Relaxed structures from a DFT study of Hf on Si's site next to interstitial O in SiO2 (P3221)

They can include metastable forms, forms that only their symmetry keeps from distorting, and reference structures, such as a clean host or a free molecule. Many lattices were held, and may come from another functional. Learned potentials proposed many of the starting structures, and made any amorphous part.

A supercell with the defect (1 Hf, 49 O and 23 Si atoms, charge -2), relaxed in r2SCAN:
73
Lattice="0 -8.5203 -5.416 0 8.5203 -5.416 9.8384 0 -5.416" pbc="T T T"
O 8.52 0.691 -13.735
O 6.486 -1.055 -13.41
Si 7.386 0.129 -12.761
Si 9.569 4.26 -12.76
Hf 9.494 -4.52 -12.26
O 6.229 1.155 -12.226
O 8.744 5.488 -12.107
O 8.398 -2.935 -11.884
O 3.269 -0.687 -11.576
O 5.697 3.622 -11.458
O 8.115 -0.422 -11.396
Si 6.272 2.188 -10.998
O 8.721 -5.761 -10.863
Si 8.735 6.554 -10.902
Si 3.775 -2.028 -10.842
Si 8.575 -1.831 -10.759
O 7.793 2.331 -10.544
O 5.211 -1.723 -10.162
O 3.038 2.185 -10.141
O 7.728 5.987 -9.776
O 2.761 -2.503 -9.692
O 5.491 1.663 -9.679
O 6.938 -6.516 -9.489
O 7.678 -2.26 -9.478
O 0.542 1.854 -9.355
Si 8.658 -6.402 -9.302
Si 8.643 1.743 -9.301
Si 1.301 -2.226 -9.01
Si 4.06 1.867 -8.966
Si 6.331 6.271 -9.043
Si 6.173 -2.178 -8.941
O 8.037 0.437 -8.557
O 5.688 -3.596 -8.363
O 8.739 2.912 -8.258
O 5.864 4.923 -8.298
O 0.75 -3.479 -8.246
O 3.657 0.488 -8.247
O 8.582 -5.197 -8.148
O 1.477 -0.961 -7.999
O 3.959 -5.457 -7.927
O 4.096 3.064 -7.876
O 6.145 -1.124 -7.715
Si 4.784 -4.284 -7.223
Si 2.49 0.012 -7.238
Si 7.202 0.012 -7.239
Si 4.938 4.245 -7.168
O 6.355 1.224 -6.632
O 1.752 1.304 -6.649
O 3.825 -3.189 -6.533
O 3.915 5.333 -6.549
O 1.337 -7.439 -6.38
O 8.184 -0.57 -6.092
O 0.488 3.522 -6.122
O 3.209 -0.72 -6
O 5.844 3.667 -5.967
O 1.351 -4.852 -5.872
Si 1.181 2.232 -5.476
Si 3.762 -2.077 -5.365
Si 6.03 2.164 -5.349
Si 1.479 -6.295 -5.188
O 0.274 -1.787 -4.793
O 4.569 1.694 -4.811
O 0.348 6.78 -4.836
O 5.228 -1.841 -4.739
O 0.217 1.326 -4.547
O 2.312 2.789 -4.476
O 2.762 -2.489 -4.17
Si 3.504 2.058 -3.677
Si 1.269 -2.248 -3.601
O 3.044 0.682 -2.974
O 0.84 -3.638 -2.928
O 1.269 -1.116 -2.439
Si 2.217 0.006 -1.762

A supercell with the defect (1 Hf, 49 O and 23 Si atoms, charge -2), relaxed in HSE06:
73
Lattice="0 -8.5203 -5.416 0 8.5203 -5.416 9.8384 0 -5.416" pbc="T T T"
O 8.52 0.706 -13.745
O 6.51 -1.052 -13.423
Si 7.401 0.131 -12.769
Si 9.584 4.26 -12.762
Hf 9.491 -4.524 -12.259
O 6.241 1.143 -12.225
O 8.76 5.48 -12.103
O 8.413 -2.941 -11.866
O 3.277 -0.703 -11.587
O 5.691 3.603 -11.467
O 8.136 -0.425 -11.415
Si 6.265 2.176 -11.001
O 8.729 -5.77 -10.871
Si 8.728 6.545 -10.904
Si 3.764 -2.041 -10.843
Si 8.576 -1.826 -10.756
O 7.779 2.332 -10.534
O 5.187 -1.732 -10.147
O 3.027 2.2 -10.132
O 7.708 5.975 -9.797
O 2.736 -2.515 -9.712
O 5.472 1.651 -9.694
O 6.947 -6.491 -9.485
O 7.662 -2.237 -9.488
O 0.54 1.857 -9.359
Si 8.663 -6.392 -9.309
Si 8.634 1.755 -9.294
Si 1.289 -2.233 -9.01
Si 4.052 1.872 -8.97
Si 6.328 6.273 -9.045
Si 6.164 -2.168 -8.938
O 8.033 0.452 -8.549
O 5.699 -3.583 -8.346
O 8.728 2.925 -8.258
O 5.866 4.934 -8.287
O 8.601 -5.183 -8.164
O 0.741 -3.481 -8.244
O 3.643 0.502 -8.245
O 1.486 -0.975 -8.001
O 3.958 -5.435 -7.945
O 4.109 3.067 -7.885
O 6.141 -1.11 -7.721
Si 4.789 -4.282 -7.223
Si 2.487 0.006 -7.24
Si 7.202 0.014 -7.237
Si 4.944 4.243 -7.168
O 6.363 1.217 -6.613
O 1.733 1.279 -6.638
O 3.835 -3.194 -6.523
O 3.92 5.32 -6.543
O 1.349 -7.453 -6.367
O 8.183 -0.585 -6.103
O 0.496 3.509 -6.133
O 3.217 -0.726 -6.012
O 5.848 3.659 -5.974
O 1.347 -4.866 -5.89
Si 1.178 2.223 -5.476
Si 3.761 -2.077 -5.366
Si 6.038 2.167 -5.343
Si 1.474 -6.298 -5.191
O 0.265 -1.783 -4.775
O 4.583 1.696 -4.799
O 0.326 6.779 -4.818
O 5.214 -1.837 -4.723
O 0.207 1.343 -4.537
O 2.318 2.773 -4.489
O 2.753 -2.485 -4.182
Si 3.509 2.063 -3.678
Si 1.272 -2.241 -3.597
O 3.055 0.699 -2.958
O 0.858 -3.626 -2.915
O 1.283 -1.104 -2.446
Si 2.23 0.007 -1.759

A supercell with the defect (1 Hf, 49 O and 23 Si atoms, charge -2), relaxed in PBEsol:
73
Lattice="0 -8.5203 -5.416 0 8.5203 -5.416 9.8384 0 -5.416" pbc="T T T"
O 8.544 0.669 -13.725
O 6.465 -1.056 -13.398
Si 7.379 0.134 -12.759
Si 9.561 4.262 -12.76
Hf 9.479 -4.519 -12.263
O 6.212 1.172 -12.241
O 8.727 5.505 -12.126
O 8.39 -2.926 -11.904
O 3.265 -0.669 -11.559
O 8.097 -0.407 -11.374
O 5.699 3.65 -11.436
Si 6.273 2.199 -10.997
O 8.721 -5.759 -10.858
Si 8.743 6.562 -10.902
Si 3.778 -2.021 -10.836
Si 8.574 -1.83 -10.759
O 7.809 2.343 -10.559
O 5.23 -1.709 -10.175
O 3.043 2.218 -10.154
O 7.752 5.981 -9.759
O 2.78 -2.514 -9.669
O 5.502 1.659 -9.67
O 6.944 -6.557 -9.48
O 7.695 -2.289 -9.466
Si 8.666 -6.416 -9.295
Si 8.644 1.727 -9.307
O 0.553 1.85 -9.346
Si 1.3 -2.241 -9.008
Si 4.055 1.867 -8.968
Si 6.336 6.268 -9.045
Si 6.176 -2.189 -8.942
O 8.039 0.399 -8.582
O 5.676 -3.621 -8.386
O 0.731 -3.51 -8.267
O 3.646 0.464 -8.276
O 5.865 4.904 -8.314
O 8.72 2.886 -8.238
O 8.563 -5.211 -8.133
O 1.45 -0.981 -7.974
O 3.952 -5.487 -7.894
O 4.087 3.048 -7.849
O 6.137 -1.145 -7.696
Si 4.775 -4.285 -7.218
Si 2.478 0.015 -7.242
Si 7.201 0.007 -7.245
Si 4.94 4.244 -7.162
O 6.352 1.241 -6.665
O 1.748 1.332 -6.675
O 3.803 -3.176 -6.55
O 3.907 5.341 -6.558
O 1.328 -7.409 -6.402
O 8.186 -0.546 -6.075
O 0.484 3.55 -6.099
O 3.203 -0.693 -5.983
O 5.864 3.688 -5.952
O 1.342 -4.812 -5.871
Si 1.186 2.243 -5.475
Si 3.764 -2.066 -5.367
Si 6.048 2.167 -5.356
Si 1.471 -6.268 -5.195
O 0.372 6.788 -4.854
O 0.286 -1.777 -4.808
O 5.246 -1.834 -4.761
O 4.576 1.691 -4.824
O 0.232 1.312 -4.545
O 2.321 2.809 -4.472
O 2.779 -2.49 -4.152
Si 3.51 2.048 -3.678
Si 1.27 -2.25 -3.601
O 3.045 0.653 -2.999
O 0.842 -3.656 -2.942
O 1.248 -1.123 -2.421
Si 2.209 0.011 -1.763

A supercell with the defect (1 Hf, 49 O and 23 Si atoms, charge -2), relaxed in RPBE:
73
Lattice="0 -8.5203 -5.416 0 8.5203 -5.416 9.8384 0 -5.416" pbc="T T T"
O 8.522 0.636 -13.751
O 6.436 -1.082 -13.374
Si 7.363 0.119 -12.756
Si 9.569 4.269 -12.75
Hf 9.478 -4.52 -12.278
O 6.183 1.154 -12.234
O 8.403 -2.911 -11.923
O 3.272 -0.633 -11.546
O 8.115 -0.4 -11.372
O 5.719 3.664 -11.43
Si 6.269 2.195 -10.993
O 8.726 -5.778 -10.864
Si 8.747 6.559 -10.889
Si 3.789 -2 -10.841
Si 8.6 -1.826 -10.763
O 7.822 2.315 -10.589
O 5.264 -1.702 -10.206
O 3.058 2.209 -10.194
O 7.771 5.962 -9.731
O 2.814 -2.49 -9.646
O 5.506 1.667 -9.645
O 6.932 -6.515 -9.469
O 7.723 -2.308 -9.469
Si 8.668 -6.423 -9.292
O 0.568 1.83 -9.341
Si 8.629 1.756 -9.285
Si 1.311 -2.256 -9.009
Si 6.195 -2.195 -8.956
Si 4.035 1.863 -8.972
Si 6.333 6.255 -9.048
O 8.078 0.397 -8.558
O 5.685 -3.63 -8.405
O 0.756 -3.563 -8.318
O 3.6 0.458 -8.284
O 5.829 4.881 -8.346
O 8.583 2.943 -8.24
O 8.578 -5.227 -8.11
O 3.965 -5.504 -7.879
O 1.411 -1.014 -7.936
O 4.024 3.048 -7.846
O 6.145 -1.147 -7.706
Si 4.786 -4.285 -7.222
Si 2.44 0.009 -7.23
Si 7.21 0.006 -7.235
Si 4.9 4.245 -7.174
O 8.714 -3.006 -6.716
O 6.353 1.248 -6.672
O 1.689 1.319 -6.655
O 3.804 -3.169 -6.565
O 3.873 5.361 -6.575
O 1.299 -7.393 -6.433
O 0.5 3.591 -6.069
O 3.192 -0.685 -5.971
O 8.179 -0.539 -6.04
O 5.83 3.698 -5.954
O 1.349 -4.794 -5.86
Si 3.777 -2.06 -5.371
Si 6.043 2.172 -5.358
Si 1.197 2.276 -5.449
Si 1.47 -6.265 -5.203
O 0.391 6.79 -4.863
O 0.322 -1.773 -4.823
O 5.274 -1.813 -4.79
O 4.586 1.646 -4.826
O 0.264 1.382 -4.453
O 2.377 2.848 -4.497
O 2.815 -2.504 -4.136
Si 3.528 2.042 -3.68
Si 1.294 -2.26 -3.601
O 3.038 0.643 -3.017
O 0.856 -3.671 -2.947
O 1.249 -1.138 -2.41
Si 2.203 0.017 -1.766
